Relaxed structures: 6H SiC(10-10) on I4/mmm Ba2SnO4(001)

2 cells of SiC(10-10) on 5 of Ba2SnO4(001), with [1-210] along [1-10]; the film is strained by −2.9% and −4.7% in the plane and +1.5% along its normal. The learned potential PET-MAD placed the film on the substrate, for up to three pairs of terminations. DFT then relaxed up to 6 Å on each side of the interface, with the rest of the substrate held and the rest of the film rigid, and the same atoms of each slab alone.

The interface (30 Ba, 84 C, 60 O, 84 Si and 15 Sn atoms), relaxed in r2SCAN+rVV10:
273
Lattice="4.1438 4.1438 0 -12.4314 8.2876 0 0 0 51.84" pbc="T T F"
O -0.004 0.004 6.551
Ba -2.071 2.072 6.649
Ba 2.072 2.072 6.649
O -4.148 4.147 6.551
O -0.004 4.147 6.551
Ba -6.215 6.216 6.649
Ba -2.071 6.216 6.649
O -8.292 8.291 6.551
O -4.148 8.291 6.551
Ba -6.215 10.36 6.649
O -0.002 2.074 8.594
Sn -4.148 4.145 8.591
O -2.075 4.144 8.593
Sn -0.004 4.145 8.591
O 2.069 4.144 8.593
Sn 4.14 4.145 8.591
O -8.29 6.217 8.594
O -4.146 6.217 8.594
O -0.002 6.217 8.594
O -10.362 8.288 8.593
Sn -8.291 8.289 8.591
O -6.219 8.288 8.593
Sn -4.148 8.289 8.591
O -2.075 8.288 8.593
O -8.29 10.361 8.594
Ba -2.076 2.071 10.536
Ba 2.067 2.071 10.536
Ba -6.22 6.215 10.536
Ba -2.076 6.215 10.536
Ba -6.22 10.359 10.536
O -0.001 0.005 10.659
O -4.145 4.149 10.659
O -0.001 4.149 10.659
O -8.288 8.293 10.659
O -4.145 8.293 10.659
O -2.072 2.072 13.156
O 2.072 2.072 13.156
O -6.216 6.216 13.156
O -2.072 6.216 13.156
O -6.216 10.36 13.156
Ba 0 0 13.281
Ba -4.144 4.144 13.281
Ba 0 4.144 13.281
Ba -8.288 8.288 13.281
Ba -4.144 8.288 13.281
Sn -2.072 2.072 15.227
O 0 2.072 15.227
Sn 2.072 2.072 15.227
O -6.216 4.144 15.227
O -2.072 4.144 15.227
O 2.072 4.144 15.227
O -8.288 6.216 15.227
Sn -6.216 6.216 15.227
O -4.144 6.216 15.227
Sn -2.072 6.216 15.227
O 0 6.216 15.227
O -10.36 8.288 15.227
O -6.216 8.288 15.227
O -8.288 10.36 15.227
Sn -6.216 10.36 15.227
Ba 0 0 17.173
Ba -4.144 4.144 17.173
Ba 0 4.144 17.173
Ba -8.288 8.288 17.173
Ba -4.144 8.288 17.173
O -2.072 2.072 17.298
O 2.072 2.072 17.298
O -6.216 6.216 17.298
O -2.072 6.216 17.298
O -6.216 10.36 17.298
O -4.111 4.111 19.715
O -0.1 4.243 19.844
O -4.066 8.21 19.847
O -8.269 8.268 19.807
O -8.248 12.392 19.774
Ba -2.023 2.023 19.938
Ba -2.065 6.208 19.901
Ba -6.257 6.257 19.939
Ba -10.319 10.319 19.95
Ba -6.22 10.363 19.946
Sn -4.13 4.13 21.712
O 0.013 2.052 21.766
O 2.092 4.13 21.765
O -8.28 6.2 21.847
O -6.201 8.28 21.846
O -6.144 4.129 21.936
Sn 0.032 4.112 21.887
O -4.129 6.143 21.936
O -10.348 8.262 21.871
Sn -8.289 8.289 21.895
Sn -4.14 8.283 21.908
O -8.262 10.348 21.87
Sn -8.271 12.415 21.857
O -2.13 4.141 22.013
O 0.002 6.273 22.013
Ba -2.055 6.199 23.773
O 0.11 4.034 23.856
Ba -6.286 6.286 23.881
O -8.286 8.287 23.916
O -4.125 8.268 23.915
Ba -6.249 10.391 23.902
O -8.284 12.428 23.885
Ba -1.918 1.917 23.989
Ba 2.064 2.077 24.035
O -4.467 4.464 24.741
Si -4.155 4.152 26.308
C -2.896 2.893 26.524
C -0.889 5.03 26.634
Si -2.081 6.222 26.906
Si -1.411 3.451 27.335
Si -6.946 5.09 27.332
Si 0.69 5.553 27.336
C -3.728 5.699 27.35
Si -5.093 6.943 27.332
C -1.558 7.869 27.35
C -0.08 2.196 27.461
C 1.945 4.221 27.462
C -4.504 8.646 27.908
Si -0.543 0.54 27.997
Si 1.396 2.744 28.346
C -7.539 11.68 28.352
C -6.437 6.434 28.493
C -9.744 9.741 28.471
Si -5.788 9.929 28.463
Si -7.709 7.706 28.669
C -1.855 3.918 29.182
Si -3.177 5.202 29.162
C 0.222 5.996 29.182
Si -1.062 7.317 29.162
Si -10.409 8.351 29.346
Si -8.354 10.406 29.346
C -9.133 7.038 29.465
C -7.041 9.13 29.465
C -2.586 6.726 30.05
C -1.121 1.117 30.058
Si -2.429 2.426 30.067
C 0.918 3.223 30.145
Si -0.386 4.527 30.101
C -4.641 4.638 30.129
Si -3.878 8.019 30.138
Si -5.938 5.935 30.202
Si 0.297 1.77 31.049
Si 2.371 3.844 31.049
C -7.4 5.305 31.097
C -5.308 7.396 31.097
C -10.839 8.758 31.13
C -8.76 10.836 31.13
Si -8.689 6.604 31.19
Si -6.606 8.686 31.19
C -2.872 2.869 31.881
Si -4.176 4.172 31.908
C -0.824 4.963 31.89
Si -2.126 6.265 31.895
Si -9.381 9.379 32.036
Si -7.311 11.453 32.041
C -8.068 8.065 32.076
C -6.002 10.143 32.086
Si -1.428 3.496 32.838
Si 0.644 5.568 32.838
C -0.127 2.196 32.853
C 1.945 4.268 32.853
Si -6.954 4.879 32.868
C -3.582 5.649 32.855
Si -4.882 6.951 32.868
C -1.51 7.721 32.855
Si -0.737 0.736 33.786
Si 1.335 2.808 33.786
C -6.343 6.34 33.801
Si -7.643 7.641 33.817
C -4.271 8.412 33.801
Si -5.571 9.713 33.817
C -9.797 9.794 33.799
C -7.725 11.866 33.799
C -1.85 3.917 34.606
Si -3.154 5.221 34.623
C 0.221 5.989 34.606
Si -1.082 7.293 34.623
Si -10.405 8.331 34.733
Si -8.333 10.403 34.733
C -9.102 7.027 34.752
C -7.03 9.099 34.752
Si -2.464 2.46 35.541
Si -0.392 4.532 35.541
C -1.162 1.16 35.557
C 0.909 3.232 35.557
C -4.618 4.613 35.558
Si -5.918 5.915 35.571
C -2.546 6.685 35.558
Si -3.846 7.987 35.571
Si 0.299 1.772 36.489
Si 2.371 3.844 36.489
C -7.379 5.304 36.504
Si -8.679 6.605 36.52
C -5.307 7.375 36.504
Si -6.607 8.677 36.52
C -10.833 8.758 36.502
C -8.761 10.83 36.502
C -2.886 2.881 37.309
Si -4.19 4.185 37.327
C -0.815 4.953 37.309
Si -2.118 6.257 37.327
Si -9.369 9.367 37.437
Si -7.297 11.439 37.437
C -8.066 8.063 37.455
C -5.994 10.135 37.455
Si -1.428 3.496 38.244
Si 0.644 5.568 38.244
C -0.127 2.196 38.26
C 1.945 4.268 38.26
Si -6.954 4.879 38.274
C -3.582 5.649 38.262
Si -4.882 6.951 38.274
C -1.51 7.721 38.262
Si -0.737 0.736 39.193
Si 1.335 2.808 39.193
C -6.343 6.34 39.207
Si -7.643 7.641 39.223
C -4.271 8.412 39.207
Si -5.571 9.713 39.223
C -9.797 9.794 39.206
C -7.725 11.866 39.206
C -1.857 3.925 39.971
Si -3.168 5.236 40.011
C 0.215 5.997 39.971
Si -1.096 7.308 40.011
C -9.099 7.024 40.185
Si -10.399 8.326 40.159
C -7.027 9.096 40.185
Si -8.327 10.398 40.159
Si -2.469 2.466 40.869
Si -0.398 4.538 40.869
C -4.62 4.616 40.906
C -2.548 6.688 40.906
C -1.171 1.17 40.959
C 0.901 3.242 40.959
Si -5.918 5.914 41.01
Si -3.846 7.986 41.01
Si 0.257 1.814 41.911
Si 2.329 3.886 41.911
C -7.347 5.272 41.955
Si -8.647 6.573 41.993
C -5.275 7.344 41.955
Si -6.575 8.645 41.993
C -10.869 8.797 41.964
C -8.797 10.869 41.964
C -2.904 2.902 42.576
C -0.832 4.974 42.576
Si -4.207 4.206 42.691
Si -2.135 6.277 42.691
C -8.067 8.065 42.907
Si -9.354 9.355 42.853
C -5.995 10.137 42.907
Si -7.283 11.427 42.853
Si -1.599 3.668 43.535
Si 0.473 5.74 43.535
C -3.472 5.542 43.607
C -1.4 7.614 43.607
C -0.257 2.326 43.712
C 1.815 4.398 43.712
Si -6.813 4.737 43.901
Si -4.742 6.809 43.901
Si -0.846 0.843 44.577
Si 1.226 2.915 44.577
C -6.327 6.322 44.56
C -4.255 8.394 44.56
C -9.916 9.915 44.729
C -7.844 11.987 44.729
Si -7.579 7.58 44.797
Si -5.507 9.651 44.797
Si -10.346 8.273 45.367
Si -8.274 10.345 45.367
C -9.149 7.078 45.499
C -7.077 9.15 45.499

The strained slab of 6H SiC(10-10) alone (84 C and 84 Si atoms), relaxed in r2SCAN+rVV10:
168
Lattice="4.1438 4.1438 0 -12.4314 8.2876 0 0 0 32" pbc="T T F"
C -2.831 2.825 6.509
C -0.785 4.923 6.53
Si -4.03 4.024 6.678
Si -1.988 6.126 6.688
Si -1.295 3.365 7.255
Si -6.883 5.04 7.263
Si 0.773 5.433 7.254
C -3.618 5.67 7.325
Si -5.046 6.877 7.262
C -1.532 7.756 7.325
C 0.003 2.113 7.492
C 2.025 4.135 7.492
C -4.451 8.588 7.838
Si -0.453 0.448 8.018
Si 1.489 2.649 8.354
Si -5.734 9.873 8.423
C -7.446 11.584 8.357
C -6.355 6.349 8.457
C -9.657 9.651 8.485
Si -7.636 7.63 8.638
C -1.76 3.834 9.132
C 0.304 5.897 9.132
Si -3.069 5.128 9.154
Si -0.99 7.207 9.154
Si -10.32 8.258 9.348
Si -8.263 10.314 9.348
C -9.045 6.945 9.452
C -6.95 9.039 9.452
C -1.034 1.028 10.035
Si -2.345 2.338 10.021
C -2.506 6.644 10.045
C 1.007 3.132 10.143
Si -0.294 4.431 10.073
C -4.553 4.547 10.088
Si -3.802 7.94 10.113
Si -5.855 5.849 10.167
Si 0.384 1.681 11.039
Si 2.457 3.754 11.039
C -7.309 5.216 11.075
C -5.221 7.304 11.075
C -10.755 8.669 11.124
C -8.674 10.75 11.124
Si -8.602 6.514 11.171
Si -6.52 8.597 11.171
C -2.785 2.778 11.846
Si -4.091 4.084 11.882
C -0.738 4.876 11.864
Si -2.04 6.176 11.884
Si -9.297 9.292 12.021
Si -7.224 11.363 12.029
C -7.985 7.979 12.059
C -5.916 10.054 12.069
C -0.042 2.109 12.834
Si -1.343 3.409 12.818
C 2.03 4.181 12.834
Si -6.869 4.792 12.848
Si 0.729 5.481 12.818
C -3.498 5.562 12.836
Si -4.797 6.864 12.848
C -1.426 7.634 12.836
Si -0.653 0.649 13.767
Si 1.419 2.721 13.767
C -6.258 6.253 13.781
Si -7.558 7.553 13.797
C -4.186 8.324 13.781
Si -5.486 9.625 13.797
C -9.712 9.707 13.78
C -7.64 11.779 13.78
C -1.766 3.83 14.586
Si -3.069 5.134 14.604
C 0.306 5.902 14.586
Si -0.997 7.206 14.604
C -9.017 6.94 14.732
Si -10.32 8.244 14.714
C -6.945 9.012 14.732
Si -8.248 10.316 14.714
C -1.078 1.073 15.538
Si -2.379 2.373 15.522
C 0.994 3.145 15.538
Si -0.307 4.445 15.522
C -4.534 4.526 15.539
C -2.462 6.598 15.539
Si -5.833 5.828 15.552
Si -3.761 7.9 15.552
Si 0.383 1.685 16.47
Si 2.455 3.757 16.47
C -7.294 5.216 16.485
Si -8.594 6.518 16.501
C -5.222 7.288 16.485
Si -6.522 8.589 16.501
C -10.748 8.671 16.483
C -8.676 10.743 16.483
C -2.802 2.794 17.29
Si -4.105 4.098 17.308
C -0.73 4.866 17.29
Si -2.033 6.17 17.308
C -7.981 7.976 17.436
Si -9.284 9.28 17.417
C -5.909 10.048 17.436
Si -7.212 11.352 17.417
C -0.042 2.109 18.241
Si -1.343 3.409 18.225
C 2.03 4.181 18.241
Si 0.729 5.481 18.225
C -3.498 5.562 18.242
C -1.426 7.634 18.242
Si -6.869 4.792 18.255
Si -4.797 6.864 18.255
Si -0.653 0.649 19.174
Si 1.419 2.721 19.174
C -6.258 6.253 19.188
Si -7.558 7.553 19.204
C -4.186 8.324 19.188
Si -5.486 9.625 19.204
C -9.712 9.707 19.186
C -7.64 11.779 19.186
C -1.772 3.838 19.952
Si -3.083 5.149 19.992
C 0.3 5.91 19.952
Si -1.011 7.221 19.992
Si -10.314 8.239 20.14
Si -8.242 10.31 20.14
C -9.014 6.937 20.166
C -6.942 9.009 20.166
Si -2.385 2.379 20.85
Si -0.313 4.451 20.85
C -1.087 1.083 20.94
C 0.985 3.155 20.94
C -4.536 4.529 20.886
C -2.464 6.601 20.886
Si -5.833 5.827 20.991
Si -3.761 7.899 20.991
Si 0.341 1.727 21.891
Si 2.413 3.799 21.891
C -7.262 5.185 21.936
C -5.19 7.256 21.936
C -10.785 8.71 21.944
C -8.713 10.782 21.944
Si -8.563 6.486 21.974
Si -6.491 8.558 21.974
C -2.82 2.815 22.556
C -0.748 4.887 22.556
Si -4.122 4.119 22.672
Si -2.05 6.19 22.672
Si -9.27 9.268 22.833
Si -7.198 11.34 22.833
C -7.983 7.978 22.887
C -5.911 10.05 22.887
Si -1.514 3.581 23.515
Si 0.558 5.653 23.515
C -3.387 5.455 23.588
C -1.315 7.527 23.588
C -0.172 2.239 23.693
C 1.9 4.311 23.693
Si -6.729 4.65 23.882
Si -4.657 6.722 23.882
C -6.242 6.235 24.541
C -4.17 8.307 24.541
Si -0.761 0.756 24.558
Si 1.31 2.828 24.558
C -9.831 9.828 24.71
C -7.759 11.9 24.71
Si -7.495 7.492 24.777
Si -5.423 9.564 24.777
Si -10.262 8.186 25.348
Si -8.19 10.258 25.348
C -9.064 6.991 25.48
C -6.992 9.063 25.48
